Relaxed crystal structures

RuO2 (P42/mnm), relaxed in PBEsol:
{"group": "P4_2/mnm", "cell": {"a": 4.465, "c": 3.093}, "sites": [["Ru", "2a", 0, 0, 0], ["O", "4f", 0.3061, 0.3061, 0]]}

RuO2 (Pbcn), relaxed in r2SCAN:
{"group": "Pbcn", "cell": {"a": 4.349, "b": 5.575, "c": 5.119}, "sites": [["Ru", "4c", 0, 0.1442, 0.25], ["O", "8d", 0.2625, 0.3845, 0.4181]]}

RuO3 (R-3c), relaxed in r2SCAN:
{"group": "R-3c", "cell": {"a": 4.858, "c": 12.854}, "sites": [["Ru", "6b", 0, 0, 0], ["O", "18e", 0.6334, 0, 0.25]]}

RuO3 (Ama2), relaxed in r2SCAN:
{"group": "Ama2", "cell": {"a": 5.726, "b": 9.446, "c": 4.423}, "sites": [["Ru", "4b", 0.25, 0.1105, 0.5], ["O", "4a", 0, 0, 0.3765], ["O", "4b", 0.25, 0.28, 0.3819], ["O", "4b", 0.25, 0.1, 0.887]]}

SrRu2O6 (P-31m), relaxed in r2SCAN:
{"group": "P-31m", "cell": {"a": 5.216, "c": 5.255}, "sites": [["Sr", "1a", 0, 0, 0], ["Ru", "2d", "1/3", "2/3", 0.5], ["O", "6k", 0.379, 0, 0.2999]]}

Ru4O9 (C2/c), relaxed in r2SCAN:
{"group": "C2/c", "cell": {"a": 22.989, "b": 4.611, "c": 5.365, "beta": 105.73}, "sites": [["Ru", "8f", 0.0754, 0.2554, 0.3007], ["Ru", "8f", 0.1924, 0.2489, 0.7669], ["O", "4e", 0, 0.072, 0.25], ["O", "8f", 0.0538, 0.4423, 0.9879], ["O", "8f", 0.1115, 0.0653, 0.6499], ["O", "8f", 0.1604, 0.4277, 0.4222], ["O", "8f", 0.2263, 0.0674, 0.1137]]}

RuO2 (P42/mnm), no spin, relaxed in r2SCAN:
{"group": "P4_2/mnm", "cell": {"a": 4.478, "c": 3.109}, "sites": [["Ru", "2a", 0, 0, 0], ["O", "4f", 0.3053, 0.3053, 0]]}
